Relaxed structures from a DFT study of Cr on Ge's site in Ge (Fd-3m)

They can include metastable forms and reference structures, such as a clean host or a free molecule. Learned potentials proposed many of the starting structures, and made any amorphous part.

A periodic cell (CrGe255, charge -1, net moment 3 μB), relaxed in HSE06:
256
Lattice="-11.372 11.372 11.372 11.372 -11.372 11.372 11.372 11.372 -11.372" pbc="T T T"
Ge 9.857 12.863 -9.854
Ge 8.526 8.534 -8.526
Ge 11.326 11.392 -8.527
Ge 8.441 14.207 -8.44
Ge 7.107 7.109 -7.108
Ge 12.794 7.121 -7.113
Ge 9.95 9.945 -7.095
Ge 7.045 12.789 -7.045
Ge 8.532 5.688 -5.687
Ge 14.214 5.693 -5.691
Ge 5.684 8.529 -5.684
Ge 11.369 8.525 -5.677
Ge 8.52 11.369 -5.678
Ge 5.644 14.216 -5.644
Ge 12.794 4.268 -4.268
Ge 4.264 7.106 -4.265
Ge 9.951 7.104 -4.259
Ge 7.104 9.948 -4.257
Ge 7.101 15.638 -4.258
Ge 4.236 12.792 -4.236
Ge 14.216 2.845 -2.846
Ge 5.691 5.687 -2.844
Ge 11.372 5.683 -2.84
Ge 2.839 8.522 -2.839
Ge 8.53 8.529 -2.839
Ge 5.68 11.37 -2.836
Ge 2.825 14.218 -2.825
Ge 8.527 14.214 -2.842
Ge 7.106 1.422 -1.423
Ge 12.794 1.423 -1.424
Ge 18.491 1.422 -1.413
Ge 4.266 4.265 -1.434
Ge 9.949 4.262 -1.42
Ge 15.639 4.262 -1.42
Ge 1.423 7.09 -1.424
Ge 7.11 7.108 -1.421
Ge 12.794 7.107 -1.421
Ge 4.261 9.945 -1.419
Ge 9.952 9.953 -1.421
Ge 1.413 12.79 -1.413
Ge 7.104 12.794 -1.419
Ge 4.259 15.641 -1.416
Ge 1.419 18.492 -1.419
Ge 8.527 0.002 0.001
Ge 14.216 0.002 -0.001
Ge 19.901 0.022 0.046
Cr -0.001 2.683 0.001
Ge 5.68 2.844 -0.004
Ge 11.372 2.841 0
Ge 17.062 2.843 0.004
Ge 2.832 5.664 0.009
Ge 8.527 5.684 0.002
Ge 14.216 5.684 -0.002
Ge -0.001 8.512 0
Ge 5.686 8.526 0.002
Ge 11.372 8.529 0
Ge 2.84 11.367 0.003
Ge 8.528 11.373 0.001
Ge -0.001 14.218 0
Ge 5.682 14.216 0.002
Ge 2.84 17.068 0.002
Ge -0.001 19.922 0
Ge 1.408 -1.375 1.409
Ge 7.106 -1.42 1.423
Ge 12.793 -1.419 1.42
Ge 4.252 1.422 1.414
Ge 9.949 1.423 1.424
Ge 15.637 1.422 1.423
Ge 1.377 4.229 1.378
Ge 7.104 4.262 1.421
Ge 12.794 4.262 1.42
Ge -1.424 7.09 1.424
Ge 4.263 7.099 1.412
Ge 9.949 7.107 1.421
Ge 15.633 7.108 1.422
Ge 1.419 9.94 1.42
Ge 7.107 9.95 1.421
Ge -1.414 12.79 1.413
Ge 4.262 12.792 1.422
Ge 1.421 15.642 1.421
Ge -1.42 18.492 1.42
Ge 2.829 -2.814 2.83
Ge 8.528 -2.842 2.844
Ge 14.211 -2.843 2.842
Ge 5.68 0.007 2.837
Ge 11.371 0.001 2.844
Ge 8.527 2.845 2.846
Ge 14.214 2.842 2.845
Ge 2.826 2.855 2.827
Ge 0.008 5.663 2.833
Ge 5.682 5.683 2.843
Ge 11.371 5.683 2.84
Ge 17.052 5.687 2.844
Ge -2.84 8.522 2.839
Ge 2.84 8.516 2.841
Ge 8.528 8.529 2.844
Ge 0.002 11.367 2.84
Ge 5.684 11.37 2.844
Ge -2.826 14.218 2.825
Ge 2.841 14.217 2.842
Ge 0.001 17.068 2.841
Ge 17.05 -0.003 2.851
Ge -4.237 12.792 4.236
Ge 7.107 -4.265 4.267
Ge 4.262 -1.415 4.263
Ge 9.95 -1.422 4.265
Ge 15.629 -1.424 4.267
Ge 1.413 1.422 4.253
Ge 7.105 1.42 4.265
Ge 12.791 1.422 4.267
Ge -1.435 4.265 4.267
Ge 4.26 4.257 4.261
Ge 9.949 4.268 4.268
Ge 15.63 4.266 4.27
Ge -4.266 7.106 4.265
Ge 1.411 7.098 4.264
Ge 7.105 7.107 4.264
Ge 12.791 7.104 4.259
Ge -1.42 9.945 4.262
Ge 4.261 9.944 4.262
Ge 9.948 9.952 4.266
Ge 1.421 12.792 4.263
Ge 7.107 12.792 4.266
Ge -1.417 15.641 4.26
Ge 4.263 15.639 4.264
Ge -5.645 14.216 5.644
Ge 8.529 -5.688 5.69
Ge 5.683 -2.841 5.684
Ge 11.37 -2.845 5.685
Ge 2.837 0.007 5.681
Ge 8.527 -0.002 5.687
Ge 14.208 -0.002 5.692
Ge -0.004 2.843 5.682
Ge 5.686 2.844 5.687
Ge 11.37 2.844 5.689
Ge -2.845 5.687 5.692
Ge 2.842 5.683 5.683
Ge 8.529 5.693 5.691
Ge 14.211 5.688 5.688
Ge -5.685 8.529 5.685
Ge 0.001 8.527 5.687
Ge 5.688 8.531 5.689
Ge 11.374 8.526 5.677
Ge -2.837 11.37 5.68
Ge 2.844 11.37 5.685
Ge 8.534 11.379 5.691
Ge 0.001 14.216 5.683
Ge 5.685 14.216 5.686
Ge -7.046 12.789 7.046
Ge 12.806 -7.107 7.105
Ge 4.266 -4.265 7.108
Ge 9.959 -4.273 7.108
Ge 1.423 -1.42 7.107
Ge 7.11 -1.428 7.11
Ge 12.791 -1.427 7.11
Ge -1.424 1.422 7.107
Ge 4.264 1.42 7.106
Ge 9.95 1.42 7.11
Ge 1.42 4.262 7.105
Ge 7.108 4.267 7.109
Ge 12.788 4.269 7.112
Ge -7.109 7.109 7.108
Ge -1.422 7.108 7.111
Ge 4.264 7.107 7.105
Ge 9.949 7.121 7.114
Ge -4.258 9.948 7.105
Ge 12.793 9.945 7.096
Ge 1.421 9.95 7.107
Ge 7.109 9.957 7.11
Ge -1.42 12.794 7.105
Ge 4.266 12.792 7.107
Ge -4.259 15.638 7.102
Ge 7.111 15.629 7.111
Ge -8.443 14.208 8.442
Ge 8.545 -8.517 8.545
Ge 5.689 -5.689 8.53
Ge 11.363 -5.707 8.538
Ge 8.531 -2.856 8.531
Ge 2.843 -2.843 8.528
Ge 0 0.002 8.528
Ge 5.687 -0.002 8.528
Ge 11.368 -0.005 8.532
Ge 2.845 2.845 8.528
Ge 8.53 2.844 8.53
Ge -5.688 5.688 8.533
Ge 0.001 5.684 8.528
Ge 5.691 5.693 8.53
Ge 11.37 5.696 8.532
Ge -8.527 8.534 8.526
Ge -2.84 8.529 8.531
Ge 2.843 8.53 8.529
Ge 8.542 8.558 8.543
Ge -5.679 11.369 8.521
Ge 0 11.373 8.528
Ge 5.691 11.379 8.535
Ge -2.843 14.214 8.527
Ge 1.423 1.423 9.949
Ge 4.267 4.268 9.95
Ge 7.113 7.121 9.949
Ge 4.265 9.952 9.949
Ge 9.996 -7.143 9.993
Ge 7.109 -4.274 9.96
Ge 4.265 -1.422 9.951
Ge 9.952 -1.432 9.952
Ge 7.109 1.42 9.95
Ge -1.42 4.262 9.95
Ge 9.95 4.27 9.951
Ge -4.26 7.104 9.952
Ge 1.421 7.107 9.95
Ge -7.097 9.946 9.951
Ge -1.422 9.953 9.952
Ge 9.963 9.997 9.964
Ge -8.53 11.394 11.326
Ge 8.54 -5.71 11.363
Ge 5.685 -2.846 11.37
Ge 2.843 0.001 11.372
Ge 8.531 -0.005 11.369
Ge 0 2.841 11.372
Ge 5.689 2.844 11.37
Ge -2.841 5.683 11.373
Ge 2.839 5.683 11.372
Ge 8.531 5.696 11.371
Ge -5.679 8.526 11.37
Ge -0.001 8.53 11.372
Ge 5.677 8.526 11.374
Ge 7.105 -7.108 12.807
Ge 1.419 -1.419 12.793
Ge 7.11 -1.427 12.791
Ge -1.424 1.423 12.795
Ge 4.267 1.422 12.792
Ge -4.269 4.268 12.795
Ge 1.419 4.262 12.794
Ge 7.112 4.269 12.789
Ge -7.114 7.122 12.795
Ge -1.422 7.107 12.794
Ge 4.259 7.104 12.792
Ge 7.096 9.946 12.794
Ge 2.841 -2.843 14.211
Ge -0.001 0.002 14.216
Ge 5.691 -0.002 14.209
Ge -2.846 2.845 14.216
Ge 2.844 2.842 14.214
Ge -5.692 5.693 14.214
Ge -0.002 5.684 14.216
Ge 5.687 5.688 14.211
Ge 4.267 -1.424 15.63
Ge 1.423 1.422 15.637
Ge -1.421 4.262 15.639
Ge 4.27 4.266 15.631
Ge 1.421 7.108 15.633
Ge 2.851 -0.003 17.05
Ge 0.003 2.844 17.063
Ge 2.844 5.687 17.052
Ge -1.414 1.422 18.491
Ge 0.045 0.021 19.9
Ge 1.513 1.492 21.228

A periodic cell (CrGe255, net moment 2 μB), relaxed in r2SCAN:
256
Lattice="-11.3521 11.3521 11.3521 11.3521 -11.3521 11.3521 11.3521 11.3521 -11.3521" pbc="T T T"
Ge 8.513 8.514 -8.514
Ge 11.344 11.35 -8.511
Ge 8.511 14.183 -8.511
Ge 7.094 7.094 -7.094
Ge 12.771 7.095 -7.095
Ge 9.931 9.926 -7.088
Ge 7.087 12.77 -7.088
Ge 8.514 5.676 -5.676
Ge 14.189 5.676 -5.676
Ge 5.675 8.514 -5.675
Ge 11.354 8.51 -5.671
Ge 8.513 11.352 -5.675
Ge 5.671 14.192 -5.671
Ge 7.094 4.257 -4.257
Ge 12.77 4.257 -4.257
Ge 4.256 7.094 -4.256
Ge 9.931 7.092 -4.254
Ge 7.094 9.932 -4.256
Ge 4.254 12.77 -4.254
Ge 8.513 2.838 -2.838
Ge 14.19 2.838 -2.838
Ge 5.675 5.675 -2.837
Ge 11.352 5.675 -2.836
Ge 2.837 8.513 -2.837
Ge 8.514 8.514 -2.837
Ge 5.676 11.353 -2.837
Ge 2.836 14.191 -2.836
Ge 1.416 1.422 -1.416
Ge 7.093 1.42 -1.418
Ge 12.772 1.42 -1.418
Ge 18.451 1.419 -1.419
Ge 4.252 4.257 -1.419
Ge 9.931 4.257 -1.418
Ge 15.61 4.256 -1.418
Ge 1.418 7.091 -1.419
Ge 7.094 7.095 -1.419
Ge 12.77 7.095 -1.418
Ge 4.256 9.933 -1.419
Ge 9.933 9.933 -1.419
Ge 1.418 12.77 -1.418
Ge 7.095 12.772 -1.419
Ge 4.256 15.609 -1.418
Ge 1.418 18.448 -1.418
Ge 8.513 0 0
Ge 14.19 0 0.001
Ge 19.863 -0.003 0.007
Cr -0.001 2.838 0
Ge 5.672 2.838 0
Ge 11.352 2.838 0
Ge 17.031 2.838 0
Ge 2.84 5.679 0.007
Ge 8.513 5.676 0.001
Ge 14.19 5.676 0
Ge -0.001 8.511 0
Ge 5.68 8.518 -0.002
Ge 11.352 8.514 0
Ge 2.837 11.351 0.001
Ge 8.515 11.354 -0.001
Ge -0.001 14.19 0
Ge 5.675 14.19 0
Ge 2.837 17.029 0
Ge -0.001 19.869 0
Ge 1.418 -1.415 1.419
Ge 7.094 -1.419 1.419
Ge 12.77 -1.419 1.419
Ge -1.417 1.422 1.417
Ge 4.252 1.419 1.419
Ge 9.931 1.42 1.419
Ge 15.61 1.42 1.418
Ge 1.416 4.254 1.416
Ge 7.093 4.256 1.418
Ge 12.772 4.257 1.419
Ge -1.42 7.091 1.419
Ge 4.263 7.102 1.421
Ge 9.933 7.095 1.419
Ge 1.418 9.932 1.418
Ge 7.097 9.936 1.42
Ge -1.419 12.77 1.419
Ge 4.256 12.771 1.419
Ge 1.418 15.61 1.419
Ge -1.419 18.448 1.418
Ge 2.837 -2.837 2.838
Ge 8.514 -2.838 2.838
Ge 14.189 -2.838 2.838
Ge 5.675 0.001 2.838
Ge 11.352 0.002 2.837
Ge 17.027 0 2.838
Ge 2.84 2.845 2.841
Ge 8.513 2.839 2.838
Ge 14.19 2.838 2.838
Ge 0.007 5.679 2.841
Ge 5.676 5.676 2.838
Ge 11.351 5.675 2.837
Ge -2.838 8.513 2.838
Ge 2.838 8.515 2.838
Ge 8.514 8.514 2.838
Ge 0 11.351 2.838
Ge 5.675 11.353 2.838
Ge -2.837 14.191 2.837
Ge 2.836 14.189 2.837
Ge -0.001 17.029 2.838
Ge 7.094 -4.256 4.256
Ge 12.771 -4.257 4.257
Ge 4.256 -1.418 4.256
Ge 9.931 -1.416 4.255
Ge 15.607 -1.42 4.258
Ge 1.418 1.419 4.253
Ge 7.094 1.419 4.257
Ge 12.77 1.42 4.257
Ge -1.42 4.257 4.253
Ge 4.263 4.259 4.264
Ge 9.933 4.257 4.257
Ge 15.609 4.257 4.257
Ge -4.257 7.094 4.256
Ge 1.42 7.102 4.264
Ge 7.096 7.096 4.258
Ge 12.772 7.092 4.255
Ge -1.42 9.933 4.257
Ge 4.257 9.934 4.258
Ge 9.932 9.933 4.257
Ge -4.255 12.77 4.255
Ge 1.418 12.771 4.257
Ge 7.095 12.771 4.257
Ge -1.419 15.609 4.257
Ge 4.254 15.61 4.255
Ge 8.513 -5.676 5.676
Ge 14.189 -5.677 5.677
Ge 5.675 -2.838 5.676
Ge 11.354 -2.834 5.672
Ge 2.837 0.001 5.675
Ge 8.514 0 5.676
Ge 14.189 0 5.676
Ge -0.001 2.838 5.673
Ge 5.68 2.836 5.681
Ge 11.351 2.838 5.676
Ge -2.838 5.675 5.675
Ge 2.838 5.676 5.677
Ge 8.514 5.676 5.676
Ge 14.189 5.676 5.676
Ge -5.676 8.514 5.676
Ge -0.003 8.518 5.681
Ge 5.676 8.515 5.677
Ge 11.349 8.51 5.672
Ge -2.838 11.353 5.676
Ge 2.837 11.353 5.676
Ge 8.514 11.353 5.677
Ge -5.672 14.192 5.672
Ge -0.001 14.19 5.676
Ge 5.671 14.188 5.672
Ge 12.771 -7.095 7.099
Ge 4.255 -4.256 7.095
Ge 9.931 -4.25 7.088
Ge 1.418 -1.419 7.095
Ge 7.094 -1.418 7.095
Ge 12.771 -1.419 7.095
Ge -1.419 1.42 7.094
Ge 4.256 1.419 7.095
Ge 9.933 1.419 7.096
Ge -4.257 4.257 7.095
Ge 1.418 4.256 7.094
Ge 7.097 4.258 7.098
Ge 12.77 4.257 7.096
Ge -7.095 7.094 7.095
Ge -1.42 7.095 7.095
Ge 4.257 7.096 7.096
Ge 9.932 7.095 7.095
Ge -4.256 9.932 7.095
Ge 1.419 9.936 7.098
Ge 7.095 9.934 7.096
Ge 12.772 9.926 7.088
Ge -7.089 12.77 7.088
Ge -1.419 12.772 7.096
Ge 4.256 12.771 7.095
Ge 7.087 15.611 7.088
Ge 8.511 -8.507 8.512
Ge 5.675 -5.676 8.514
Ge 11.344 -5.673 8.512
Ge 2.837 -2.838 8.515
Ge 8.513 -2.837 8.514
Ge -0.001 0 8.514
Ge 5.675 0 8.515
Ge 11.351 -0.001 8.514
Ge -2.838 2.838 8.514
Ge 2.837 2.838 8.514
Ge 8.515 2.837 8.516
Ge -5.677 5.676 8.515
Ge 0 5.676 8.514
Ge 5.675 5.676 8.515
Ge 11.352 5.677 8.514
Ge -8.515 8.514 8.514
Ge -2.838 8.514 8.515
Ge 2.837 8.514 8.515
Ge 8.514 8.515 8.515
Ge -5.676 11.352 8.514
Ge -0.001 11.354 8.516
Ge 5.676 11.353 8.515
Ge -8.512 14.183 8.512
Ge 9.935 -7.098 9.936
Ge 7.087 -4.25 9.932
Ge 4.254 -1.416 9.932
Ge 9.933 -1.42 9.934
Ge 1.418 1.42 9.932
Ge 7.095 1.419 9.934
Ge -1.419 4.257 9.932
Ge 4.256 4.257 9.934
Ge 9.933 4.258 9.934
Ge -4.255 7.092 9.932
Ge 1.418 7.095 9.934
Ge 7.095 7.095 9.933
Ge -7.089 9.926 9.932
Ge -1.419 9.933 9.934
Ge 4.256 9.933 9.933
Ge 9.933 9.937 9.933
Ge 8.511 -5.674 11.345
Ge -8.512 11.35 11.345
Ge 5.671 -2.834 11.354
Ge 2.836 0.002 11.353
Ge 8.514 -0.001 11.352
Ge -0.001 2.838 11.352
Ge 5.675 2.838 11.352
Ge -2.837 5.675 11.353
Ge 2.836 5.675 11.351
Ge 8.514 5.677 11.353
Ge -5.672 8.51 11.354
Ge -0.001 8.514 11.352
Ge 5.671 8.51 11.35
Ge 7.098 -7.095 12.771
Ge 4.256 -4.257 12.771
Ge 1.418 -1.419 12.771
Ge 7.095 -1.419 12.771
Ge -1.419 1.42 12.773
Ge 4.256 1.42 12.771
Ge -4.257 4.257 12.771
Ge 1.418 4.257 12.772
Ge 7.095 4.257 12.771
Ge -7.096 7.095 12.771
Ge -1.419 7.095 12.771
Ge 4.254 7.092 12.772
Ge 7.087 9.926 12.773
Ge 5.676 -5.677 14.19
Ge 2.837 -2.838 14.19
Ge 0 0 14.191
Ge 5.675 0 14.19
Ge -2.838 2.838 14.191
Ge 2.837 2.838 14.191
Ge -5.677 5.676 14.19
Ge -0.001 5.676 14.191
Ge 5.676 5.676 14.19
Ge 4.257 -1.42 15.608
Ge 1.418 1.42 15.611
Ge -1.419 4.256 15.611
Ge 4.256 4.257 15.609
Ge 2.838 0 17.028
Ge -0.001 2.838 17.031
Ge -1.42 1.419 18.451
Ge 0.007 -0.002 19.864

A periodic cell (CrGe255, charge -1, net moment 3 μB), relaxed in r2SCAN:
256
Lattice="-11.3521 11.3521 11.3521 11.3521 -11.3521 11.3521 11.3521 11.3521 -11.3521" pbc="T T T"
Ge 9.858 12.843 -9.859
Ge 8.511 8.519 -8.511
Ge 11.31 11.374 -8.516
Ge 8.438 14.177 -8.438
Ge 7.095 7.096 -7.095
Ge 12.772 7.108 -7.1
Ge 9.932 9.93 -7.086
Ge 7.038 12.768 -7.038
Ge 8.517 5.678 -5.677
Ge 14.188 5.682 -5.681
Ge 5.673 8.513 -5.674
Ge 11.35 8.512 -5.669
Ge 8.505 11.349 -5.669
Ge 5.637 14.191 -5.638
Ge 12.771 4.259 -4.26
Ge 18.451 4.251 -4.253
Ge 4.256 7.093 -4.257
Ge 9.934 7.093 -4.253
Ge 7.092 9.931 -4.25
Ge 7.089 15.61 -4.252
Ge 4.23 12.77 -4.231
Ge 14.191 2.84 -2.84
Ge 5.679 5.675 -2.838
Ge 11.352 5.673 -2.835
Ge 2.833 8.506 -2.834
Ge 8.514 8.513 -2.834
Ge 5.67 11.35 -2.832
Ge 2.821 14.193 -2.821
Ge 8.512 14.189 -2.838
Ge 1.493 1.491 -1.493
Ge 7.093 1.42 -1.42
Ge 12.772 1.42 -1.42
Ge 18.458 1.42 -1.412
Ge 4.255 4.256 -1.431
Ge 9.932 4.255 -1.417
Ge 15.612 4.254 -1.418
Ge 1.42 7.076 -1.421
Ge 7.096 7.095 -1.419
Ge 12.771 7.095 -1.419
Ge 4.254 9.927 -1.417
Ge 9.934 9.935 -1.419
Ge 1.411 12.767 -1.411
Ge 7.092 12.772 -1.417
Ge 4.252 15.613 -1.414
Ge 1.416 18.459 -1.417
Ge 8.512 0.002 0
Ge 14.191 0.002 0
Ge 19.867 0.021 0.042
Cr 0 2.696 0
Ge 5.67 2.838 -0.004
Ge 11.352 2.836 0
Ge 17.033 2.838 0.004
Ge 2.825 5.652 0.012
Ge 8.512 5.674 0.002
Ge 14.191 5.674 -0.002
Ge -0.001 8.496 0
Ge 5.676 8.511 0.002
Ge 11.352 8.514 0
Ge 2.835 11.346 0.003
Ge 8.513 11.353 0.001
Ge -0.001 14.192 0
Ge 5.673 14.191 0.002
Ge 2.835 17.037 0.001
Ge -0.001 19.885 0
Ge 1.407 -1.376 1.407
Ge 7.093 -1.418 1.421
Ge 12.77 -1.417 1.418
Ge 4.245 1.419 1.413
Ge 9.931 1.42 1.421
Ge 15.61 1.42 1.421
Ge 1.367 4.211 1.367
Ge 7.091 4.254 1.418
Ge 12.771 4.255 1.418
Ge -1.422 7.076 1.421
Ge 4.255 7.086 1.41
Ge 9.932 7.095 1.419
Ge 15.607 7.095 1.419
Ge 1.417 9.922 1.417
Ge 7.094 9.933 1.419
Ge -1.412 12.767 1.411
Ge 4.254 12.769 1.419
Ge 1.418 15.614 1.419
Ge -1.418 18.459 1.417
Ge 2.825 -2.812 2.826
Ge 8.513 -2.838 2.839
Ge 14.186 -2.839 2.838
Ge 5.671 0.006 2.833
Ge 11.351 0.001 2.839
Ge 17.021 -0.003 2.847
Ge 8.512 2.84 2.841
Ge 14.189 2.837 2.84
Ge 2.82 2.851 2.821
Ge 0.011 5.652 2.825
Ge 5.672 5.674 2.838
Ge 11.351 5.673 2.836
Ge 17.024 5.675 2.838
Ge -2.834 8.506 2.834
Ge 2.836 8.502 2.836
Ge 8.513 8.514 2.839
Ge 0.002 11.346 2.835
Ge 5.674 11.35 2.839
Ge -2.822 14.193 2.822
Ge 2.836 14.191 2.837
Ge 0.001 17.037 2.836
Ge 1.412 1.42 4.246
Ge -4.232 12.77 4.231
Ge 7.095 -4.258 4.259
Ge 12.77 -4.258 4.255
Ge 4.254 -1.413 4.255
Ge 9.933 -1.419 4.257
Ge 15.602 -1.422 4.26
Ge 7.093 1.417 4.258
Ge 12.769 1.42 4.26
Ge -1.431 4.256 4.256
Ge 4.252 4.251 4.253
Ge 9.932 4.259 4.26
Ge 15.604 4.258 4.263
Ge -4.257 7.093 4.257
Ge 1.41 7.086 4.255
Ge 7.093 7.094 4.257
Ge 12.769 7.093 4.253
Ge -1.417 9.927 4.255
Ge 4.254 9.927 4.255
Ge 9.931 9.934 4.258
Ge 1.419 12.769 4.255
Ge 7.094 12.77 4.259
Ge -1.415 15.613 4.253
Ge 4.256 15.611 4.257
Ge -5.638 14.191 5.638
Ge 8.514 -5.678 5.68
Ge 5.673 -2.836 5.674
Ge 11.35 -2.841 5.676
Ge 2.832 0.006 5.671
Ge 8.513 -0.002 5.678
Ge 14.184 -0.002 5.682
Ge -0.004 2.838 5.67
Ge 5.675 2.838 5.676
Ge 11.35 2.839 5.679
Ge -2.839 5.675 5.68
Ge 2.837 5.674 5.673
Ge 8.515 5.682 5.681
Ge 14.186 5.678 5.678
Ge -5.675 8.513 5.674
Ge 0.001 8.511 5.676
Ge 5.678 8.516 5.678
Ge 11.354 8.512 5.669
Ge -2.833 11.35 5.671
Ge 2.838 11.35 5.675
Ge 8.519 11.358 5.681
Ge 0.001 14.191 5.673
Ge 5.676 14.191 5.676
Ge -7.039 12.768 7.039
Ge 12.782 -7.096 7.097
Ge 4.258 -4.258 7.095
Ge 9.941 -4.266 7.097
Ge 1.42 -1.418 7.094
Ge 7.097 -1.425 7.098
Ge 12.768 -1.425 7.098
Ge -1.421 1.42 7.094
Ge 4.257 1.417 7.094
Ge 9.932 1.417 7.097
Ge 1.417 4.254 7.092
Ge 7.095 4.259 7.096
Ge 12.766 4.261 7.1
Ge -7.096 7.096 7.096
Ge -1.419 7.095 7.097
Ge 4.256 7.094 7.093
Ge 9.931 7.108 7.101
Ge -4.251 9.931 7.093
Ge 1.418 9.933 7.095
Ge 7.096 9.939 7.097
Ge 12.771 9.93 7.086
Ge -1.418 12.772 7.093
Ge 4.258 12.77 7.095
Ge -4.253 15.61 7.09
Ge -8.439 14.177 8.439
Ge 8.531 -8.501 8.532
Ge 5.679 -5.678 8.515
Ge 11.34 -5.701 8.527
Ge 8.515 -2.851 8.516
Ge 2.838 -2.838 8.514
Ge 0 0.002 8.513
Ge 5.677 -0.002 8.513
Ge 11.349 -0.006 8.517
Ge 2.84 2.84 8.513
Ge 8.514 2.839 8.515
Ge -5.678 5.678 8.518
Ge 0.001 5.674 8.513
Ge 5.68 5.682 8.515
Ge 11.35 5.685 8.517
Ge -8.512 8.519 8.512
Ge -2.835 8.513 8.515
Ge 2.838 8.514 8.514
Ge 8.526 8.541 8.527
Ge -5.67 11.349 8.506
Ge 0 11.353 8.514
Ge 5.68 11.358 8.52
Ge -2.838 14.189 8.513
Ge 7.096 -4.266 9.942
Ge 4.257 -1.419 9.934
Ge 9.934 -1.43 9.935
Ge 1.42 1.42 9.932
Ge 7.097 1.417 9.933
Ge -1.418 4.255 9.932
Ge 4.259 4.259 9.932
Ge 9.933 4.262 9.934
Ge -4.253 7.093 9.935
Ge 1.418 7.095 9.933
Ge 7.1 7.108 9.932
Ge -7.086 9.93 9.933
Ge -1.419 9.935 9.935
Ge 4.258 9.934 9.932
Ge 9.944 9.976 9.945
Ge 9.984 -7.141 9.985
Ge 8.526 -5.7 11.34
Ge 8.516 -0.006 11.35
Ge -8.516 11.373 11.311
Ge 5.675 -2.841 11.351
Ge 2.838 0.001 11.352
Ge -0.001 2.836 11.352
Ge 5.678 2.839 11.351
Ge -2.836 5.673 11.353
Ge 2.835 5.673 11.352
Ge 8.516 5.685 11.351
Ge -5.67 8.512 11.35
Ge -0.001 8.514 11.352
Ge 5.669 8.512 11.354
Ge 7.096 -7.096 12.783
Ge 1.417 -1.417 12.771
Ge 7.097 -1.425 12.769
Ge -1.421 1.42 12.773
Ge 4.259 1.42 12.77
Ge -4.261 4.259 12.772
Ge 1.417 4.255 12.772
Ge 7.099 4.261 12.767
Ge -7.101 7.108 12.772
Ge -1.419 7.095 12.772
Ge 4.252 7.093 12.77
Ge 7.085 9.93 12.772
Ge 2.837 -2.839 14.186
Ge -0.001 0.002 14.192
Ge 5.681 -0.002 14.184
Ge -2.841 2.84 14.192
Ge 2.839 2.837 14.19
Ge -5.681 5.682 14.189
Ge -0.003 5.674 14.192
Ge 5.677 5.678 14.187
Ge 4.259 -1.422 15.603
Ge 1.42 1.42 15.611
Ge -1.419 4.254 15.613
Ge 4.262 4.258 15.605
Ge 2.846 -0.003 17.021
Ge 0.003 2.838 17.034
Ge 2.838 5.675 17.025
Ge -1.413 1.42 18.459
Ge 0.041 0.021 19.868
